Trigonal Na2LiWO3F3 from first principles

Na2LiWO3F3 was derived from Na3WO3F3 (R3; itself a constructed crystal) by replacing 33.3% of the Na by Li in an ordered pattern.

Our DFT code relaxed the cell in r2SCAN, with our DFT code's soft PAW datasets, plane waves to 500 eV, Gaussian smearing of 0.02 eV. That geometry also served for G0W0@PBE (ABINIT). A copy was also relaxed with PBEsol (our DFT code).

Computing times, on virtual CPUs of a shared AMD EPYC server
Method | k-points | One run
r2SCAN (our DFT code) | 5×5×5 | 29 s on 1 CPU
PBEsol (our DFT code) | 5×5×5 | 22 s on 1 CPU
r2SCAN+D3(BJ) (our DFT code) | 5×5×5 | 62 s on 1 CPU
DD-RSH-CAM (our DFT code) | 3×3×3 | 44 s on 1 CPU
HSE06 (VASP) | 3×3×3 | not given
G0W0@PBE (ABINIT) | 2×2×2 | not given
evGW0@r2SCAN (VASP) | 3×3×3 | not given
G0W0+BSE (VASP) | 5×5×5 | not given
One run is the wall time to compute the 10-atom cell from scratch, at fixed geometry with those k-points, plus any analysis of its bands, orbitals and charges, which differs between methods. One run of DD-RSH-CAM (our DFT code) leaves out the run for its permittivity. Semilocal runs correct the energies, forces and stresses of HSE06 (VASP) for a coarse k-mesh, and a single run's time leaves them out. The time of a method with +BSE in its name includes its semilocal bands and screening, but not the run whose gap it borrows.

The G0W0@PBE gap is rough, as its k-mesh is coarse. Spin-orbit coupling is left out of the properties listed below, though the crystal holds W.

The crystal is trigonal, R3 (No. 146, hexagonal axes), with a = 5.320 Å, c = 15.068 Å. Its sites are O 9b (0.3476, 0.0563, 0.1014); F 9b (0.0438, 0.6486, 0.2863); Li 3a (0, 0, 0.0146); Na 3a (0, 0, 0.2140), 3a (0, 0, 0.5007); W 3a (0, 0, 0.7178).

At 0 K, r2SCAN finds no imaginary vibration at the zone centre.

Property | r2SCAN | G0W0@PBE | PBEsol
Band gap (eV) | 4.99 | 7.63 | 4.52
Formation energy (eV/atom) | −2.733 | n/a | −2.545
Volume per atom (Å³) | 12.31 | n/a | 12.47
Mean static permittivity | 7.1 | n/a | 7.7
Bulk modulus (GPa) | n/a | n/a | 50
Harmonic-mean electron mass (m_e) | 3.198 | n/a | 2.935

In r2SCAN the gap is indirect; the valence edge is mainly O p; the conduction edge is mainly W d. The self-consistent evGW0@r2SCAN in the program VASP gives a band gap of 8.19 eV. Local-orbital PBEsol in the program CP2K has no result, as its relaxation didn't settle in 14 steps. Excitons were added by the Bethe-Salpeter equation (G0W0+BSE, in VASP), on PBEsol bands moved rigidly to the gap of G0W0@PBE. In tests, such excitons' binding energies lay up to 35% above those of published calculations. The ions are held still. In a polar crystal their screening weakens the real binding, at times severalfold if it is well under 1 eV. The equation's k-mesh and limited bands can put its refractive index 5% off, or 10% near the absorption edge. Too narrow a borrowed gap puts the excitons too low by as much, and an index too high. In G0W0+BSE, the lowest direct exciton's binding energy is 3.39 eV, the lowest bright exciton's energy is 5.86 eV and the mean refractive index at 589 nm is 1.62. The binding energy counts from the smallest direct gap, and that exciton is dark or weak.